Relaxed structures: P-4m2 AlInP2(100) [zincblende (110)] on Fm-3m CaSe(100)

3 cells of AlInP2(100) on 4 of CaSe(100), with [001] along [001]; the film is strained by +4.1% and −1.3% in the plane and −1.2% along its normal. The learned potential PET-MAD placed the film on the substrate, for up to three pairs of terminations. DFT then relaxed up to 6 Å on each side of the interface, with the rest of the substrate held and the rest of the film rigid, and the same atoms of each slab alone.

The interface (15 Al, 28 Ca, 15 In, 30 P and 28 Se atoms), relaxed in r2SCAN+rVV10:
116
Lattice="4.1864 4.1864 0 -8.3727 8.3727 0 0 0 51.84" pbc="T T F"
Se -2.093 2.092 6.605
Se 2.094 2.092 6.605
Se -6.279 6.279 6.605
Se -2.093 6.279 6.605
Ca 0.001 -0.001 6.717
Ca -4.186 4.185 6.717
Ca 0.001 4.185 6.717
Ca -4.186 8.372 6.717
Ca -2.093 2.093 9.57
Ca 2.094 2.093 9.57
Se -0.002 4.186 9.611
Se 4.185 4.186 9.611
Ca -6.279 6.279 9.57
Ca -2.093 6.279 9.57
Se -4.188 8.372 9.611
Se -0.002 8.372 9.611
Ca 0 0 12.549
Se -2.093 2.093 12.549
Se 2.093 2.093 12.549
Ca -4.186 4.186 12.549
Ca 0 4.186 12.549
Se -6.28 6.28 12.549
Se -2.093 6.279 12.549
Ca -4.186 8.373 12.549
Se 0 0 15.509
Ca -2.093 2.093 15.509
Ca 2.093 2.093 15.509
Se -4.186 4.186 15.509
Se 0 4.186 15.509
Ca -6.28 6.279 15.509
Ca -2.093 6.279 15.509
Se -4.186 8.373 15.509
Ca 0 0 18.469
Se -2.093 2.093 18.469
Se 2.093 2.093 18.469
Ca -4.186 4.186 18.469
Ca 0 4.186 18.469
Se -6.28 6.28 18.469
Se -2.093 6.279 18.469
Ca -4.186 8.373 18.469
Se -4.155 4.21 21.449
Se -0.009 4.182 21.424
Ca -2.085 6.326 21.427
Ca 2.084 6.276 21.421
Se -4.216 8.348 21.388
Ca -2.119 10.445 21.399
Ca -6.238 10.48 21.425
Se 0.019 0.037 21.451
Se -2.202 10.365 24.228
Ca -0.038 4.158 24.28
Se 2.042 6.238 24.304
Ca -4.28 8.29 24.303
Ca 0.054 0.083 24.455
Ca -4.114 4.248 24.454
Se -2.035 6.424 24.541
Se -6.144 10.536 24.541
P -5.204 7.388 27.176
P 0.141 1.58 27.266
P -2.642 4.355 27.269
In -2.783 6.839 27.4
In -5.747 9.809 27.396
In -0.27 3.95 27.83
Al -6.148 6.445 29.118
P -1.591 8.238 29.158
P -4.355 11.004 29.157
Al -0.664 0.752 29.295
Al -3.47 3.555 29.298
P 1.157 5.377 29.292
P 0.325 1.721 31.246
P -2.502 4.549 31.247
In -2.75 7.105 31.169
P -5.29 7.308 31.202
In -5.492 9.847 31.168
In 0.013 4.236 31.287
Al -0.655 0.779 33.193
Al -3.446 3.57 33.193
P 1.182 5.403 33.192
Al -6.236 6.361 33.193
P -1.609 8.194 33.192
P -4.399 10.985 33.192
P 0.296 1.741 35.167
In 0.038 4.273 35.166
P -2.495 4.532 35.167
In -2.753 7.064 35.166
P -5.286 7.323 35.167
In -5.544 9.855 35.166
Al -0.655 0.779 37.142
Al -3.446 3.57 37.142
P 1.182 5.403 37.141
Al -6.236 6.361 37.142
P -1.609 8.194 37.141
P -4.399 10.985 37.141
P 0.296 1.741 39.116
In 0.038 4.273 39.116
P -2.495 4.532 39.116
In -2.753 7.064 39.116
P -5.286 7.323 39.116
In -5.544 9.855 39.116
Al -0.669 0.77 41.064
Al -3.46 3.561 41.064
P 1.16 5.389 41.117
Al -6.251 6.352 41.064
P -1.631 8.18 41.117
P -4.422 10.971 41.117
P 0.315 1.75 43.021
P -2.476 4.54 43.021
P -5.267 7.331 43.021
In 0.051 4.275 43.174
In -2.74 7.066 43.174
In -5.531 9.857 43.174
Al 3.26 4.698 44.579
Al 0.469 7.489 44.579
Al -2.322 10.279 44.579
P 1.116 5.343 45.245
P -1.675 8.134 45.245
P -4.465 10.925 45.245

The strained slab of P-4m2 AlInP2(100) [zincblende (110)] alone (15 Al, 15 In and 30 P atoms), relaxed in r2SCAN+rVV10:
60
Lattice="4.1864 4.1864 0 -8.3727 8.3727 0 0 0 32" pbc="T T F"
P 0.19 1.635 6.945
P -2.601 4.426 6.945
P -5.392 7.217 6.945
In -0.237 3.998 7.526
In -3.028 6.789 7.527
In -5.819 9.58 7.527
Al -0.647 0.797 8.991
Al -3.438 3.587 8.991
P 1.184 5.418 9.028
Al -6.229 6.379 8.991
P -1.607 8.209 9.028
P -4.398 11 9.028
P 0.292 1.738 11.018
In 0.043 4.28 11.043
P -2.499 4.529 11.018
In -2.748 7.071 11.043
P -5.29 7.32 11.018
In -5.539 9.861 11.043
Al -0.648 0.8 13.001
Al -3.439 3.591 13.001
P 1.189 5.424 13
Al -6.23 6.382 13.001
P -1.602 8.215 13
P -4.393 11.005 13
P 0.302 1.761 14.975
In 0.044 4.294 14.974
P -2.489 4.552 14.975
In -2.746 7.085 14.974
P -5.279 7.343 14.975
In -5.537 9.876 14.974
P 1.189 5.424 16.949
P -1.602 8.215 16.949
P -4.393 11.005 16.949
Al -0.648 0.8 16.95
Al -3.439 3.591 16.95
Al -6.23 6.382 16.95
P 0.302 1.761 18.924
In 0.044 4.294 18.924
P -2.489 4.552 18.924
In -2.746 7.085 18.924
P -5.279 7.343 18.924
In -5.537 9.876 18.924
Al -0.662 0.791 20.872
Al -3.453 3.582 20.872
P 1.166 5.41 20.925
Al -6.244 6.373 20.872
P -1.625 8.201 20.925
P -4.415 10.992 20.925
P 0.321 1.77 22.829
P -2.47 4.561 22.829
P -5.26 7.352 22.829
In 0.057 4.296 22.982
In -2.734 7.087 22.982
In -5.524 9.878 22.982
Al 3.267 4.718 24.387
Al 0.476 7.509 24.387
Al -2.315 10.3 24.387
P 1.123 5.364 25.053
P -1.668 8.155 25.053
P -4.459 10.946 25.053

The interface (15 Al, 28 Ca, 15 In, 30 P and 28 Se atoms), relaxed in r2SCAN+rVV10:
116
Lattice="4.1864 4.1864 0 -8.3727 8.3727 0 0 0 51.84" pbc="T T F"
Se -2.093 2.092 6.721
Se 2.094 2.092 6.721
Se -6.279 6.279 6.721
Se -2.093 6.279 6.721
Ca 0.001 -0.001 6.833
Ca -4.186 4.185 6.833
Ca 0.001 4.185 6.833
Ca -4.186 8.372 6.833
Ca -2.093 2.093 9.687
Ca 2.094 2.093 9.687
Se -0.002 4.186 9.728
Se 4.185 4.186 9.728
Ca -6.279 6.279 9.687
Ca -2.093 6.279 9.687
Se -4.188 8.372 9.728
Se -0.002 8.372 9.728
Ca 0 0 12.666
Se -2.093 2.093 12.666
Se 2.093 2.093 12.666
Ca -4.186 4.186 12.666
Ca 0 4.186 12.666
Se -6.28 6.28 12.666
Se -2.093 6.279 12.666
Ca -4.186 8.373 12.666
Se 0 0 15.626
Ca -2.093 2.093 15.626
Ca 2.093 2.093 15.626
Se -4.186 4.186 15.626
Se 0 4.186 15.626
Ca -6.28 6.279 15.626
Ca -2.093 6.279 15.626
Se -4.186 8.373 15.626
Ca 0 0 18.586
Se -2.093 2.093 18.586
Se 2.093 2.093 18.586
Ca -4.186 4.186 18.586
Ca 0 4.186 18.586
Se -6.28 6.28 18.586
Se -2.093 6.279 18.586
Ca -4.186 8.373 18.586
Ca -2.051 2.107 21.543
Ca -6.262 6.319 21.542
Ca -2.109 6.261 21.539
Ca -6.301 10.442 21.505
Se -4.213 12.529 21.482
Se 0.025 4.22 21.559
Se -4.149 8.395 21.56
Se -0.019 8.351 21.579
Se -6.384 10.357 24.3
Se -2.18 6.186 24.377
Ca -4.268 12.47 24.389
Ca -0.075 8.292 24.503
Ca 0.077 4.269 24.561
Ca -4.096 8.445 24.563
Se -1.881 2.149 24.751
Se -6.215 6.485 24.75
P -5.045 11.681 27.134
P 0.204 5.829 27.185
P -2.52 8.562 27.181
Al 2.536 5.512 27.312
Al -2.839 10.894 27.311
Al -0.421 7.93 27.908
In -6.272 10.454 29.003
P -0.456 2.293 29.142
P -6.056 7.898 29.142
In -0.786 4.77 29.26
P -3.314 5.037 29.335
In -3.578 7.566 29.256
Al 2.77 5.494 31.149
Al -2.856 11.121 31.148
P -5.221 11.502 31.124
P 0.398 5.932 31.198
P -2.42 8.749 31.197
Al -0.09 8.261 31.27
P -0.494 2.276 33.158
In -0.752 4.808 33.158
P -3.285 5.067 33.158
In -3.543 7.599 33.158
P -6.076 7.858 33.158
In -6.334 10.39 33.158
Al 2.742 5.501 35.133
P 0.392 5.938 35.133
Al -0.049 8.292 35.133
P -2.399 8.729 35.133
Al -2.84 11.083 35.133
P -5.19 11.52 35.133
P -0.494 2.276 37.108
In -0.752 4.808 37.107
P -3.285 5.067 37.108
In -3.543 7.599 37.107
P -6.076 7.858 37.108
In -6.334 10.39 37.107
Al 2.742 5.501 39.083
P 0.392 5.938 39.082
Al -0.049 8.292 39.083
P -2.399 8.729 39.082
Al -2.84 11.083 39.083
P -5.19 11.52 39.082
In -0.757 4.79 41.024
In -3.547 7.581 41.024
In -6.338 10.372 41.024
P -0.511 2.244 41.07
P -3.302 5.035 41.07
P -6.093 7.826 41.07
Al 2.729 5.476 43.09
P 0.379 5.917 43.051
Al -0.061 8.267 43.09
P -2.412 8.707 43.051
Al -2.852 11.058 43.09
P -5.203 11.498 43.051
In -1.048 4.498 44.542
In -3.839 7.288 44.542
In -6.63 10.079 44.542
P -0.614 2.139 45.135
P -3.405 4.93 45.135
P -6.195 7.721 45.135

The strained slab of P-4m2 AlInP2(100) [zincblende (110)] alone (15 Al, 15 In and 30 P atoms), relaxed in r2SCAN+rVV10:
60
Lattice="4.1864 4.1864 0 -8.3727 8.3727 0 0 0 32" pbc="T T F"
P 0.323 5.88 6.925
P -2.468 8.672 6.926
P -5.259 11.463 6.926
Al 2.464 5.231 7.61
Al -0.326 8.021 7.61
Al -3.118 10.813 7.611
In -0.741 4.817 9.004
In -3.532 7.609 9.004
In -6.323 10.399 9.004
P -0.479 2.289 9.162
P -3.27 5.08 9.162
P -6.06 7.871 9.163
Al 2.727 5.496 11.127
P 0.364 5.924 11.069
Al -0.064 8.287 11.127
P -2.426 8.716 11.069
Al -2.855 11.078 11.127
P -5.218 11.506 11.069
P -0.498 2.276 13.075
In -0.756 4.808 13.075
P -3.288 5.067 13.075
In -3.547 7.599 13.075
P -6.079 7.858 13.075
In -6.337 10.39 13.075
P 0.389 5.938 15.05
P -2.402 8.729 15.05
P -5.193 11.52 15.05
Al 2.738 5.501 15.051
Al -0.053 8.292 15.051
Al -2.844 11.082 15.051
P -0.498 2.276 17.025
In -0.756 4.808 17.024
P -3.288 5.067 17.025
In -3.547 7.599 17.024
P -6.079 7.858 17.025
In -6.337 10.39 17.024
Al 2.738 5.501 19
P 0.389 5.938 18.999
Al -0.053 8.292 19
P -2.402 8.729 18.999
Al -2.844 11.082 19
P -5.193 11.52 18.999
In -0.76 4.79 20.941
In -3.551 7.581 20.941
In -6.342 10.371 20.941
P -0.514 2.244 20.987
P -3.305 5.035 20.987
P -6.096 7.826 20.987
Al 2.726 5.476 23.007
P 0.375 5.916 22.968
Al -0.065 8.267 23.007
P -2.415 8.707 22.968
Al -2.856 11.057 23.007
P -5.206 11.498 22.968
In -1.051 4.497 24.459
In -3.842 7.288 24.459
In -6.633 10.079 24.459
P -0.617 2.139 25.052
P -3.408 4.93 25.052
P -6.199 7.721 25.052
